Relaxed structures: amorphous SiO2/HfO2 with an oxide layer of 50% La and 50% Yb

Each slab has the added oxide between SiO2 below and HfO2 above. Learned potentials melted, quenched and relaxed it. DFT then relaxed only its middle, for up to 12 steps.

A slab (Hf24La4O108Si24Yb4), relaxed in r2SCAN:
164
Lattice="10.5 0 0 0 10.5 0 0 0 29" pbc="T T F"
O 9.89 1.242 5.13
O 2.17 0.05 5.171
O 4.675 0.869 5.196
O 7.197 1.579 5.373
O 4.207 8.718 5.533
O 5.341 3.475 5.652
Si 0.76 0.581 5.824
Si 3.661 10.243 5.801
Si 5.706 1.906 5.916
O 4.379 6.017 5.91
O 2.787 3.875 6.013
Si 8.631 1.666 6.124
Si 4.265 4.461 6.365
Si 4.683 7.5 6.523
O 0.191 9.733 6.53
O 1.183 1.843 6.749
O 8.65 3.185 6.713
O 0.354 4.46 6.681
O 6.298 7.531 6.785
Si 1.56 3.396 6.96
O 8.454 5.859 7.088
Si 9.352 4.511 7.316
O 8.646 0.603 7.366
O 3.704 10.429 7.426
O 5.608 1.663 7.533
Si 7.62 7.162 7.672
O 8.622 8.437 7.669
Si 9.533 9.768 7.673
O 3.813 7.754 7.879
O 4.452 4.374 7.99
Si 4.726 0.668 8.456
O 2.054 3.38 8.505
O 9.582 4.357 8.913
O 5.71 9.852 8.983
O 10.364 10.051 9.022
Si 3.212 4.37 9.104
O 2.695 5.888 9.18
O 7.009 7.294 9.178
Si 3.266 7.384 9.359
O 3.986 1.166 9.792
Si 5.997 8.438 9.785
O 2.022 8.104 10.131
O 4.66 7.613 10.151
Si 9.86 4.897 10.425
O 10.46 6.439 10.451
O 8.441 0.293 10.582
Si 10.052 10.415 10.559
O 3.384 4.035 10.714
O 8.355 4.919 11.019
O 5.709 4.978 11.038
Si 0.795 7.657 11.117
O 0.301 3.91 11.243
O 6.669 8.857 11.246
Si 4.321 0.603 11.332
O 0.39 1.063 11.281
O 10.247 8.937 11.297
O 5.947 0.903 11.479
Si 7.214 10.391 11.577
O 3.994 9.607 11.697
Si 4.28 4.976 11.834
Si 7.048 4.685 11.896
Yb 1.765 2.609 11.995
O 3.794 6.437 12.239
O 3.663 1.631 12.374
O 7.011 3.215 12.581
O 1.114 7.388 12.697
O 7.801 10.448 13.042
O 7.059 5.853 13.065
Yb 4.731 8.168 13.052
La 9.182 2.147 13.158
O 4.337 4.145 13.195
Yb 5.257 2.325 13.703
O 0.885 2.733 13.839
La 9.4 8.617 13.777
O 9.228 4.612 14.028
O 10.317 0.094 14.11
Si 1.749 7.248 14.265
Si 7.859 5.355 14.438
O 3.058 8.246 14.402
O 5.206 10.102 14.367
O 2.045 5.701 14.616
O 6.712 1.474 15.235
O 6.825 4.358 15.209
O 8.237 6.722 15.214
O 5.519 7.396 15.173
O 0.594 7.894 15.215
O 7.826 9.39 15.341
Si 6.541 10.376 15.303
Yb 0.359 4.269 15.407
O 9.243 2.235 15.479
O 4.099 2.843 15.47
La 4.377 5.286 15.55
Hf 0.299 0.971 15.795
O 2.32 0.325 15.89
Hf 3.836 9.525 16.061
Hf 7.051 7.813 16.477
O 1.202 2.658 16.588
Hf 7.535 2.855 16.634
O 5.95 9.707 16.743
Hf 3.077 2.042 16.891
O 0.865 5.595 17.047
O 8.968 4.024 17.304
O 3.262 8.282 17.37
O 10.154 10.467 17.351
O 5.919 3.667 17.547
O 4.206 0.557 17.588
O 3.748 5.468 17.768
O 8.661 7.63 17.806
La 0.55 8.046 17.778
O 7.525 1.376 18.06
O 6.081 7.345 18.161
O 2.968 3.217 18.553
Hf 1.828 5.035 18.561
Hf 5.814 0.3 18.882
Hf 9.16 0.325 19.145
Hf 4.793 3.934 19.087
Hf 4.082 7.376 19.079
O 2.131 6.855 19.21
Hf 9.069 4.112 19.285
O 7.485 9.625 19.357
Hf 7.672 7.463 19.51
O 9.872 2.189 19.636
O 0.056 5.304 19.642
O 7.729 5.514 19.587
O 5.345 2.076 19.729
O 4.9 9.159 19.7
O 10.251 9.224 19.702
O 5.018 5.748 19.856
O 3.729 0.426 21.362
O 8.98 0.423 21.355
O 3.738 3.919 21.361
O 8.989 3.912 21.357
O 3.731 7.428 21.365
O 8.983 7.422 21.358
O 1.017 3.92 21.549
O 6.266 3.921 21.549
O 1.007 0.423 21.556
O 6.257 0.421 21.558
O 1.009 7.422 21.556
O 6.258 7.423 21.559
Hf 5.145 2.172 21.844
Hf 10.395 2.172 21.841
Hf 5.149 5.67 21.846
Hf 10.4 5.668 21.84
Hf 10.394 9.173 21.842
Hf 5.143 9.174 21.85
Hf 2.478 0.423 22.946
Hf 7.73 0.421 22.942
Hf 2.482 3.92 22.944
Hf 7.734 3.917 22.94
Hf 2.48 7.422 22.947
Hf 7.733 7.42 22.943
O 3.773 2.173 23.319
O 9.023 2.167 23.315
O 3.777 5.671 23.314
O 9.028 5.667 23.308
O 3.772 9.178 23.322
O 9.024 9.172 23.313
O 1.331 2.176 23.371
O 6.583 2.174 23.37
O 1.337 5.67 23.369
O 6.589 5.668 23.37
O 1.331 9.173 23.369
O 6.584 9.171 23.372

A slab (Hf24La4O108Si24Yb4), relaxed in r2SCAN:
164
Lattice="10.5 0 0 0 10.5 0 0 0 29" pbc="T T F"
O 2.688 8.373 5.097
O 5.634 8.903 5.136
O 8.114 7.74 5.194
O 8.917 5.226 5.429
O 0.233 7.231 5.418
O 9.83 2.774 5.641
O 7.098 3.295 5.845
O 2.514 5.866 5.766
Si 4.132 8.754 5.798
O 1.936 1.716 5.917
Si 9.237 6.753 5.856
Si 1.753 7.309 5.944
Si 7.04 8.724 5.94
O 4.581 2.198 6.106
Si 8.638 3.799 6.142
O 4.945 4.82 6.087
O 7.721 10.191 6.16
O 3.812 10.216 6.406
O 10.269 0.332 6.513
Si 0.407 1.832 6.468
Si 5.612 3.394 6.51
Si 3.354 1.25 6.618
Si 3.883 5.871 6.662
O 4.424 7.41 6.686
Si 8.854 0.055 7.272
O 9.16 6.843 7.479
O 6.888 8.104 7.462
O 1.863 7.658 7.563
O 8.757 3.938 7.769
O 0.353 2.418 8.007
O 8.46 1.379 8.122
O 5.71 3.415 8.114
O 3.043 1.366 8.186
O 3.432 5.638 8.217
Si 8.254 7.881 8.334
O 9.001 9.326 8.317
Si 9.342 2.672 8.6
Si 2.546 6.866 8.841
Si 5.426 3.317 9.649
O 3.592 7.855 9.573
Si 3.365 1.104 9.742
O 7.926 7.202 9.755
O 1.377 6.554 9.858
O 4.296 10.328 9.953
O 4.229 2.452 10.172
O 9.271 2.82 10.201
O 6.456 3.879 10.62
O 2.069 1.041 10.675
Si 4.313 8.828 10.651
O 5.872 8.445 10.78
O 0.724 4.427 10.902
Si 7.368 7.909 11.135
O 8.354 9.192 11.211
Si 1.183 5.902 11.33
Si 10.107 3.48 11.499
O 0.15 10.209 11.852
Si 1.188 0.96 12.03
O 2.647 5.882 12.065
O 3.664 8.811 12.107
O 0.376 2.298 12.25
Yb 7.424 2.761 12.186
O 0.15 6.712 12.238
O 8.993 4.116 12.446
Si 9.074 10.02 12.391
O 7.25 7.113 12.523
O 8.295 0.911 12.61
La 1.518 8.373 13.309
O 2.057 0.605 13.352
O 4.782 5.151 13.564
Si 3.206 5.614 13.609
O 6.155 2.868 13.69
O 9.127 9.196 13.77
La 5.444 8.041 13.963
La 8.991 6.247 14.27
O 3.339 7.108 14.278
O 2.232 4.684 14.402
Si 5.55 4.064 14.557
O 5.699 10.229 14.631
Si 1.576 0.655 14.975
O 0.099 1.273 15.045
O 0.368 7.314 15.004
Yb 7.75 10.172 15.198
O 1.623 9.565 15.328
O 9.646 4.406 15.413
O 6.728 4.862 15.384
O 4.53 3.4 15.6
O 7.335 8.066 15.738
O 2.605 1.475 15.881
Yb 4.822 1.18 16.145
O 7.992 1.546 16.062
Hf 9.688 2.674 16.161
La 2.589 4.383 16.64
Hf 0.874 8.139 16.745
O 6.449 10.137 17.343
Hf 6.62 4.559 17.428
O 2.116 6.754 17.423
O 0.706 2.702 17.55
O 4.93 5.617 17.515
O 9.634 7.487 17.471
O 3.79 0.006 17.594
O 6.023 2.564 17.614
Hf 7.595 8.288 17.736
O 8.843 10.01 17.849
O 1.06 9.867 17.902
O 8.634 3.054 17.951
O 3.422 2.79 18.064
O 7.672 6.132 18.118
Hf 2.192 1.145 18.2
Hf 7.525 1.184 18.194
O 5.976 7.982 18.944
O 0.559 5.046 19.111
Hf 9.413 6.379 19.322
Yb 4.823 9.786 19.27
Hf 4.863 2.669 19.438
Hf 10.073 3.033 19.401
Hf 5.102 6.23 19.447
Hf 1.981 6.512 19.411
Hf 10.166 9.884 19.412
O 5.991 4.413 19.503
O 6.057 1.065 19.614
O 0.708 1.206 19.63
O 0.579 7.879 19.607
O 8.761 1.191 19.84
O 3.356 5.005 19.843
O 3.491 7.85 19.837
O 8.569 8.207 19.842
O 3.412 1.103 19.922
O 8.771 4.574 19.996
O 4.633 2.889 21.521
O 9.884 2.881 21.523
O 4.639 6.381 21.521
O 9.888 6.383 21.521
O 4.638 9.879 21.524
O 9.887 9.88 21.523
O 2.108 2.882 21.718
O 7.358 2.882 21.718
O 2.114 6.384 21.713
O 7.363 6.383 21.72
O 2.111 9.883 21.719
O 7.362 9.881 21.715
Hf 3.224 1.133 22.008
Hf 8.476 1.132 22.007
Hf 3.227 4.633 22.005
Hf 8.475 4.632 22.007
Hf 3.231 8.133 22.007
Hf 8.48 8.132 22.008
Hf 0.638 2.881 23.107
Hf 5.888 2.882 23.105
Hf 0.645 6.382 23.102
Hf 5.892 6.382 23.107
Hf 0.642 9.88 23.107
Hf 5.895 9.88 23.105
O 1.788 1.131 23.534
O 4.598 1.138 23.476
O 7.038 1.13 23.53
O 9.847 1.133 23.48
O 1.789 4.633 23.528
O 4.595 4.635 23.482
O 7.037 4.631 23.531
O 9.848 4.635 23.478
O 1.795 8.131 23.53
O 4.604 8.131 23.481
O 7.045 8.133 23.532
O 9.854 8.133 23.481

A slab (Hf24La4O108Si24Yb4), relaxed in r2SCAN:
164
Lattice="10.5 0 0 0 10.5 0 0 0 30" pbc="T T F"
O 8.064 9.692 5.483
O 6.904 7.275 5.724
O 8.141 2.042 5.924
O 1.685 6.778 5.994
O 9.667 7.594 5.999
O 1.143 9.414 5.988
O 4.306 6.373 6.121
Si 8.178 8.204 6.188
O 1.596 1.596 6.302
O 2.412 4.269 6.362
Si 8.206 0.493 6.478
Si 0.683 7.931 6.522
Si 2.838 5.842 6.648
O 10.346 3.455 6.677
Si 5.647 7.048 6.777
Si 0.858 0.258 6.87
Si 1.409 3.101 6.935
O 9.749 0.4 6.992
Si 8.802 3.103 7.001
O 8.108 4.556 7.176
O 5.395 8.51 7.506
O 6.993 0.261 7.573
O 7.948 8.412 7.809
O 6.148 6.028 7.925
O 2.857 6.079 8.242
O 0.767 7.976 8.152
Si 6.639 9.309 8.241
O 8.52 2.298 8.398
O 1.36 10.481 8.393
O 1.627 2.932 8.522
Si 7.375 5.182 8.493
Si 0.899 9.18 9.243
O 6.852 3.969 9.427
O 8.366 6.081 9.439
O 3.922 2.92 9.459
Si 7.636 2.576 9.748
Si 2.408 3.437 9.84
Si 2.76 6.454 9.799
O 6.188 9.432 9.753
O 6.282 1.706 10.01
O 2.001 7.853 10.206
O 2.171 4.992 10.319
O 4.284 6.529 10.366
O 0 9.429 10.492
Si 5.007 2.506 10.581
Si 8.145 6.657 10.941
O 8.464 2.619 11.119
O 7.985 8.259 11.069
O 2.02 2.595 11.176
Si 6.637 9.172 11.291
O 5.152 3.884 11.419
O 6.726 6.007 11.499
Si 5.214 6.645 11.654
O 4.376 1.523 11.791
O 5.482 8.2 11.991
O 9.216 6.296 12.071
O 6.893 10.448 12.132
O 10.299 1.319 12.421
Si 2.963 2.148 12.408
La 0.266 8.154 12.509
Si 9.05 2.339 12.638
O 4.561 5.872 12.949
Si 4.829 4.225 12.99
O 2.3 0.991 13.268
O 3.432 3.425 13.32
O 9.486 3.764 13.289
Yb 7.86 5.21 13.61
Si 0.701 0.954 13.719
Yb 6.048 0.97 13.73
O 8.051 1.691 13.736
O 6.127 3.784 13.78
O 0.524 9.894 14.138
O 0.932 6.678 14.152
O 5.45 9.615 14.515
O 6.708 6.656 14.707
O 0.516 2.055 14.87
Hf 5.144 7.845 15.043
Yb 0.342 4.386 15.076
O 3.135 7.773 15.245
O 8.928 5.479 15.367
Si 1.794 6.862 15.557
O 6.268 1.294 15.857
O 2.111 5.336 16.006
La 8.553 2.035 16.196
O 3.975 2.631 16.39
La 1.586 10.057 16.452
O 6.65 4.222 16.638
Hf 7.427 5.912 16.721
O 0.936 7.744 16.662
Si 5.019 1.511 16.844
O 10.055 3.678 16.86
O 5.611 7.359 16.925
O 10.063 0.459 16.996
O 4.17 0.162 17.277
La 4.425 4.379 17.75
O 8.841 5.817 18.286
O 5.631 1.932 18.388
O 8.599 2.161 18.62
O 6.346 5.821 18.731
Yb 10.341 7.475 18.715
O 1.114 9.581 18.682
Hf 10.07 3.992 18.784
O 0.891 5.535 18.814
O 9.065 9.214 18.827
O 0.766 2.253 18.87
O 6.353 9.269 18.909
Hf 9.957 0.541 19.029
Hf 5.219 7.507 18.957
O 3.629 6.31 19.101
Hf 4.904 0.166 19.254
O 3.841 8.901 19.538
O 3.209 3.813 19.75
O 3.256 0.742 20.219
Hf 7.362 2.314 20.294
O 8.701 4.003 20.323
Hf 2.187 5.589 20.273
Hf 7.585 5.685 20.318
Hf 2.046 2.341 20.366
Hf 7.77 9.115 20.356
Hf 2.12 9.432 20.359
O 8.772 7.335 20.491
O 8.552 0.531 20.55
O 1.243 7.541 20.615
O 0.786 0.501 20.822
O 6.042 0.692 20.814
O 6.23 3.96 20.806
O 6.17 7.461 20.786
O 0.878 4.012 20.858
O 2.069 2.272 22.437
O 7.325 2.269 22.445
O 2.073 5.768 22.437
O 7.324 5.762 22.442
O 2.069 9.266 22.436
O 7.318 9.272 22.444
O 4.794 2.268 22.63
O 10.045 2.273 22.641
O 4.797 5.769 22.638
O 10.046 5.772 22.634
O 4.793 9.271 22.639
O 10.039 9.269 22.628
Hf 0.655 0.519 22.917
Hf 5.909 0.521 22.928
Hf 0.66 4.023 22.922
Hf 5.911 4.018 22.925
Hf 0.659 7.522 22.919
Hf 5.907 7.52 22.925
Hf 3.321 2.268 24.021
Hf 8.573 2.27 24.032
Hf 3.321 5.768 24.024
Hf 8.574 5.769 24.026
Hf 3.318 9.268 24.023
Hf 8.572 9.268 24.025
O 2.022 0.519 24.389
O 4.463 0.523 24.449
O 7.275 0.523 24.404
O 9.717 0.514 24.445
O 2.023 4.024 24.399
O 4.466 4.014 24.444
O 7.276 4.019 24.403
O 9.719 4.024 24.45
O 2.026 7.521 24.394
O 4.467 7.518 24.449
O 7.278 7.518 24.395
O 9.72 7.521 24.447

A slab (Hf24La4O108Si24Yb4), relaxed in r2SCAN:
164
Lattice="10.5 0 0 0 10.5 0 0 0 29" pbc="T T F"
O 3.106 8.949 5.064
O 0.48 10.253 5.093
O 5.95 8.423 5.215
O 4.925 0.256 5.545
Si 4.584 9.181 5.742
O 8.492 9.428 5.652
O 8.967 1.576 5.794
Si 1.683 9.349 5.787
O 7.892 6.78 5.89
Si 9.61 0.079 5.972
Si 7.364 8.308 6.06
O 0.907 7.991 6.181
O 6.48 2.259 6.308
O 8.209 4.13 6.484
O 10.202 5.732 6.603
Si 5.309 1.259 6.749
Si 8.014 2.541 6.716
Si 8.597 5.654 6.834
O 3.987 2.076 7.117
O 2.145 10.183 7.099
Si 0.682 6.831 7.259
O 4.511 8.769 7.336
O 10.131 0.107 7.529
O 2.105 6.207 7.631
O 7.072 8.589 7.643
O 5.833 0.377 8.012
Si 1.116 0.447 8.092
O 1.533 2.036 8.077
O 8.243 2.182 8.288
Si 3.064 2.583 8.316
Si 5.747 9.278 8.282
O 3.358 4.165 8.383
O 8.265 6.064 8.384
O 0.012 7.313 8.664
Si 2.675 5.5 8.95
Si 9.094 7.035 9.402
O 1.416 10.233 9.513
O 5.572 8.64 9.693
O 3.899 6.151 9.827
Si 8.093 2.002 9.889
O 3.404 2.078 9.877
O 7.563 0.431 10.134
O 1.504 5.21 10.052
O 8.355 8.351 10.063
O 7.003 3.142 10.372
O 9.43 6.054 10.595
O 9.294 2.108 10.946
Si 7.838 9.586 10.978
Si 1.98 9.872 10.995
O 3.574 9.4 11.104
Si 5.006 8.711 11.175
Si 4.339 5.871 11.383
Si 2.957 2.079 11.477
Si 1.611 4.848 11.64
O 5.458 4.743 11.698
O 1.042 8.806 11.703
O 2.019 0.779 11.797
O 1.886 3.28 11.787
Si 6.85 3.885 11.816
O 5.007 7.26 11.858
O 6.38 9.366 11.861
O 2.959 5.601 12.218
Si 9.306 5.899 12.171
O 8.057 4.874 12.341
O 8.799 9.87 12.266
O 4.158 2.116 12.538
O 0.31 5.271 12.547
Yb 8.748 1.426 12.891
O 9.057 7.286 12.926
O 6.923 2.753 12.987
Yb 0.051 8.941 13.488
O 10.264 0.724 14.22
La 7.218 8.596 14.156
O 4.842 8.052 14.421
O 2.051 8.564 14.407
O 7.45 0.48 14.528
La 5.263 1.86 14.487
O 3.754 0.061 14.841
Si 3.573 8.964 14.898
O 9.755 7.742 15.328
La 1.6 1.097 15.764
O 7.451 6.313 15.765
La 1.62 6.611 15.886
O 3.46 2.733 16.078
Yb 8.785 0.968 16.166
O 3.587 5.528 16.17
Si 8.948 6.686 16.279
Yb 5.329 6.819 16.282
O 6.713 8.754 16.409
O 10.056 5.485 16.522
O 3.497 8.472 16.481
O 10.361 2.54 16.574
O 10.42 10.046 16.568
O 7.269 2.45 16.877
Hf 3.491 3.964 17.592
O 8.862 7.505 17.784
O 5.393 5.12 17.925
Hf 0.012 3.896 18.007
O 1.7 5.139 17.969
O 1.543 7.81 18.032
O 5.109 7.693 18.246
O 8.471 10.306 18.163
O 1.798 10.376 18.196
Hf 6.792 3.658 18.326
Hf 6.829 8.969 18.328
Hf 10.442 9.079 18.261
O 5.151 10.237 18.251
O 8.599 4.62 18.421
Hf 3.41 9.02 18.448
O 2.007 2.711 18.487
O 4.826 2.723 18.662
O 10.145 2.251 19.342
Hf 1.518 1.207 19.637
Hf 5.273 1.098 19.692
O 7.082 2.256 19.743
Hf 5.164 6.279 19.706
Hf 8.721 6.287 19.66
Hf 1.63 6.41 19.654
O 7.075 7.485 19.717
Hf 8.634 1.028 19.755
O 10.339 7.528 19.849
O 3.297 7.687 19.927
O 3.408 0.159 20.115
O 0.035 5.007 20.086
O 3.458 5.118 20.06
O 10.419 10.292 20.059
O 6.793 5.012 20.178
O 6.886 10.262 20.176
O 1.664 0.977 21.778
O 5.166 0.976 21.781
O 8.666 0.977 21.781
O 1.667 6.229 21.787
O 5.166 6.224 21.784
O 8.669 6.229 21.784
O 1.669 3.701 21.976
O 5.168 3.698 21.978
O 8.669 3.701 21.981
O 1.669 8.949 21.979
O 5.169 8.948 21.976
O 8.667 8.949 21.978
Hf 3.419 4.815 22.267
Hf 6.919 4.813 22.266
Hf 10.418 4.816 22.269
Hf 3.42 10.062 22.261
Hf 6.919 10.064 22.265
Hf 10.417 10.064 22.262
Hf 1.668 2.226 23.364
Hf 5.167 2.226 23.367
Hf 8.668 2.226 23.367
Hf 1.667 7.478 23.372
Hf 5.168 7.477 23.368
Hf 8.667 7.477 23.369
O 3.418 0.93 23.732
O 6.919 0.93 23.739
O 10.418 0.931 23.734
O 3.419 6.181 23.74
O 6.918 6.181 23.737
O 10.417 6.183 23.743
O 3.418 3.372 23.792
O 6.917 3.372 23.793
O 10.421 3.371 23.791
O 3.419 8.623 23.792
O 6.916 8.622 23.792
O 10.417 8.625 23.791

A slab (Hf24La4O108Si24Yb4), relaxed in r2SCAN:
164
Lattice="10.5 0 0 0 10.5 0 0 0 29" pbc="T T F"
O 5.563 3.87 5.188
O 8.309 4.967 5.202
O 2.836 3.386 5.422
O 0.028 6.51 5.461
O 0.514 9.245 5.577
O 0.252 3.848 5.685
O 1.137 1.319 5.88
Si 7.028 4.199 5.89
Si 9.777 5.136 5.924
O 6.629 0.207 6.082
O 9.182 0.542 6.101
O 7.637 2.713 6.098
Si 4.324 3.213 6.064
O 4.456 1.588 6.193
Si 1.472 2.885 6.158
O 4.326 9.26 6.241
Si 0.607 7.782 6.292
Si 0.201 0.11 6.413
Si 5.103 0.162 6.634
Si 7.81 1.194 6.598
O 2.194 7.564 6.61
O 6.644 5.121 7.185
Si 3.623 8.075 7.18
O 4.559 6.758 7.394
O 4.365 4.037 7.487
O 9.522 5.233 7.511
O 10.154 7.907 7.615
O 1.792 2.909 7.75
Si 5.218 5.362 7.953
O 0.399 10.289 8.034
O 5.194 0.178 8.242
O 7.838 1.337 8.2
O 3.38 8.829 8.606
Si 10.381 8.952 8.847
Si 9.324 4.842 9.057
Si 1.666 3.419 9.273
O 8.195 3.64 9.268
Si 4.71 9.506 9.348
Si 7.447 2.236 9.477
O 0.201 4.046 9.529
O 5.739 5.577 9.454
O 5.754 8.251 9.456
O 8.942 9.402 9.472
O 2.845 4.483 9.646
O 5.949 2.521 10.042
O 0.913 8.681 10.056
O 1.692 2.162 10.293
O 9.043 5.826 10.251
Si 5.542 6.908 10.357
O 8.188 1.372 10.641
O 3.978 6.693 10.833
Si 8.726 10.355 10.763
O 4.614 9.921 10.941
Si 3.369 5.157 11.052
O 10.175 0.12 11.428
Si 5.279 2.858 11.535
Si 0.875 9.529 11.461
O 3.879 2.016 11.648
O 4.692 4.378 11.605
O 6.582 7.029 11.599
Si 2.331 1.604 11.662
O 7.767 9.544 11.746
O 2.19 10.469 11.651
La 9.237 3.987 11.899
O 2.125 5.242 12.041
Si 7.196 8.244 12.507
O 0.533 8.499 12.618
Si 4.424 9.662 12.583
O 6.407 2.67 12.663
O 1.456 2.114 12.957
O 3.471 8.427 13.034
Yb 1.929 6.99 13.148
O 5.847 8.91 13.188
O 9.594 5.178 13.469
O 4.273 0.377 13.633
O 9.313 2.016 13.642
O 8.208 7.75 13.624
Si 0.306 1.677 14.095
O 0.625 0.103 14.453
Yb 9.769 8.938 14.573
La 7.171 1.759 14.736
Yb 4.888 7.718 14.834
O 3.295 6.259 14.867
O 0.739 7.352 14.917
La 8.704 5.849 15.413
La 2.811 0.653 15.454
O 0.841 2.341 15.47
O 7.985 10.121 15.455
O 7.543 3.758 15.738
O 3.883 9.102 15.975
O 0.415 4.895 16.058
O 6.596 7.649 16.114
Hf 1.818 6.264 16.155
O 9.51 8.119 16.679
Hf 7.603 9.032 17.128
Hf 0.661 3.283 17.256
O 2.555 2.278 17.36
O 5.862 2.258 17.448
O 9.283 2.509 17.536
O 2.352 4.926 17.7
O 8.943 5.168 17.688
O 2.073 7.601 17.682
O 2.138 10.198 17.687
Hf 7.511 3.657 17.794
O 5.867 4.996 17.789
O 5.779 9.928 17.797
O 9.287 10.264 17.889
Hf 3.922 9.048 17.995
Yb 4.17 3.634 18.058
Hf 0.387 9.051 18.097
O 7.54 7.473 18.818
O 4.27 7.399 18.959
Hf 5.903 1.02 19.201
Hf 2.316 1.165 19.246
Hf 9.253 1.217 19.249
O 0.65 2.28 19.153
Hf 2.218 6.176 19.305
Hf 5.929 6.285 19.276
Hf 9.195 6.251 19.304
O 7.514 2.322 19.375
O 0.218 7.585 19.355
O 4.096 2.148 19.51
O 0.536 5.102 19.713
O 3.924 10.169 19.673
O 0.569 10.285 19.735
O 3.955 5.04 19.762
O 7.532 5.016 19.8
O 7.53 10.36 19.767
O 2.261 0.946 21.364
O 5.766 0.943 21.363
O 9.264 0.947 21.365
O 2.27 6.196 21.378
O 5.769 6.195 21.378
O 9.272 6.2 21.384
O 2.265 3.669 21.569
O 5.768 3.668 21.566
O 9.267 3.672 21.572
O 2.27 8.916 21.561
O 5.768 8.914 21.562
O 9.269 8.919 21.57
Hf 0.519 10.034 21.846
Hf 4.019 10.032 21.844
Hf 7.517 10.032 21.848
Hf 0.518 4.787 21.865
Hf 4.017 4.784 21.858
Hf 7.517 4.786 21.863
Hf 2.264 2.194 22.952
Hf 5.766 2.194 22.951
Hf 9.265 2.194 22.953
Hf 2.271 7.449 22.959
Hf 5.768 7.448 22.96
Hf 9.271 7.451 22.966
O 0.513 0.899 23.321
O 4.016 0.901 23.316
O 7.514 0.899 23.32
O 0.526 6.153 23.341
O 4.021 6.152 23.332
O 7.519 6.153 23.338
O 0.515 3.341 23.387
O 4.015 3.342 23.381
O 7.514 3.341 23.385
O 0.522 8.597 23.38
O 4.019 8.598 23.38
O 7.517 8.596 23.381

A slab (Hf24La4O108Si24Yb4), relaxed in r2SCAN:
164
Lattice="10.5 0 0 0 10.5 0 0 0 29" pbc="T T F"
O 8.124 0.929 5.174
O 7.974 6.078 5.318
O 0.269 1.223 5.446
O 9.106 3.44 5.375
O 7.489 8.835 5.391
O 5.513 0.102 5.487
Si 9.298 1.867 5.812
Si 7.098 10.354 5.836
O 2.879 0.58 5.986
O 4.642 2.486 6.079
Si 8.251 4.642 6.096
O 5.643 7.14 6.111
Si 7.268 7.373 6.071
O 6.774 4.021 6.296
O 4.247 4.987 6.333
O 1.047 9.253 6.251
Si 1.318 0.357 6.366
Si 4.408 0.924 6.37
O 2.831 7.26 6.43
Si 5.257 3.793 6.765
Si 4.265 6.544 6.753
Si 1.547 7.996 7.157
O 7.22 0.104 7.448
O 9.171 1.807 7.432
O 0.276 7.023 7.439
O 9.016 5.047 7.486
O 8.074 7.434 7.505
O 1.049 0.831 7.903
O 4.71 0.629 7.96
Si 9.333 6.546 8.06
O 5.75 8.758 8.264
O 5.366 3.629 8.378
O 4.401 6.579 8.375
Si 6.03 10.327 8.501
Si 10.263 1.562 8.585
O 2.059 8.61 8.564
O 2.837 3.448 8.938
O 0.235 3.013 9.112
Si 5.041 7.709 9.33
Si 4.327 3.571 9.593
O 9.588 6.535 9.648
O 9.683 0.699 9.792
O 6.341 0.215 10.019
Si 1.519 3.442 9.971
Si 2.283 8.602 10.136
O 3.912 8.446 10.299
O 5.958 7.008 10.448
O 1.063 4.899 10.541
O 4.747 2.276 10.582
O 4.476 4.79 10.64
O 1.458 7.375 10.736
Si 0.268 6.283 10.761
Si 6.074 1.43 11.063
O 1.95 2.453 11.14
O 1.923 9.864 11.078
O 7.379 2.206 11.452
Si 5.525 5.759 11.469
Yb 9.208 1.149 11.732
O 6.881 5.072 11.88
O 9.997 6.427 12.168
O 5.454 0.669 12.43
Yb 3.428 2.202 12.579
O 9.996 2.941 12.638
O 4.634 6.35 12.71
Si 1.509 9.997 12.673
Yb 8.628 4.843 12.905
O 10.467 10.336 12.899
O 7.969 10.4 13.186
O 2.697 0.373 13.34
La 4.165 8.537 13.254
O 1.625 8.576 13.471
Si 6.491 0.238 13.69
O 2.159 3.43 13.707
O 4.987 3.395 13.655
Yb 9.872 8.048 13.799
Si 0.575 3.157 13.869
O 10.469 4.634 14.296
O 8.367 6.596 14.273
O 5.752 9.597 14.52
O 6.705 1.574 14.636
Si 6.141 3.11 14.739
O 7.459 4.072 14.713
La 3.76 5.317 14.854
O 0.267 2.089 15.03
O 3.443 7.67 15.233
O 0.568 6.935 15.254
La 9.021 0.883 15.613
Si 0.308 5.416 15.678
O 5.664 6.085 15.694
O 9.484 9.061 15.718
Hf 7.52 5.899 15.897
O 5.409 3.245 16.181
O 1.705 4.76 16.241
La 1.86 8.828 16.153
O 9.478 5.064 16.567
O 7.559 7.496 17.388
O 10.482 0.029 17.537
O 8.158 2.214 17.518
O 4.216 9.959 17.631
O 7.515 10.14 17.667
O 7.27 4.796 17.809
O 3.961 5.064 17.752
O 0.497 7.892 17.774
Hf 9.251 8.829 17.787
Hf 5.906 8.977 17.913
Hf 5.486 3.667 18.09
Hf 2.153 3.963 18.057
O 0.682 2.591 18.167
O 3.567 2.483 18.327
Hf 9.351 3.71 18.266
O 0.504 5.098 18.509
O 5.631 7.399 19.109
Hf 4.081 0.753 19.199
Hf 7.66 1.053 19.213
O 5.883 2.034 19.191
Hf 0.358 0.917 19.267
Hf 7.455 6.23 19.285
Hf 3.965 6.244 19.419
Hf 0.574 6.776 19.435
O 9.113 7.441 19.428
O 2.463 7.467 19.401
O 2.22 0.107 19.69
O 9.254 2.187 19.744
O 5.822 10.04 19.683
O 9.24 10.096 19.714
O 8.884 4.837 19.831
O 5.701 4.902 19.81
O 2.523 4.763 19.873
O 0.494 0.801 21.424
O 3.993 0.808 21.421
O 7.494 0.809 21.423
O 0.497 6.051 21.428
O 3.994 6.06 21.426
O 7.493 6.061 21.428
O 0.496 3.526 21.619
O 3.995 3.534 21.622
O 7.498 3.535 21.616
O 0.494 8.775 21.61
O 3.995 8.782 21.623
O 7.494 8.782 21.622
Hf 2.244 4.647 21.911
Hf 9.248 4.649 21.91
Hf 5.746 4.651 21.907
Hf 2.243 9.896 21.903
Hf 5.744 9.899 21.909
Hf 9.245 9.898 21.904
Hf 0.494 2.058 23.009
Hf 3.993 2.061 23.007
Hf 7.495 2.065 23.006
Hf 0.494 7.313 23.008
Hf 3.994 7.311 23.012
Hf 7.494 7.314 23.013
O 2.243 0.766 23.375
O 5.741 0.771 23.378
O 9.243 0.768 23.376
O 2.242 3.208 23.439
O 5.747 3.211 23.431
O 9.245 3.21 23.436
O 2.247 6.018 23.382
O 5.742 6.02 23.381
O 9.245 6.02 23.381
O 2.239 8.46 23.434
O 5.745 8.462 23.44
O 9.248 8.463 23.432
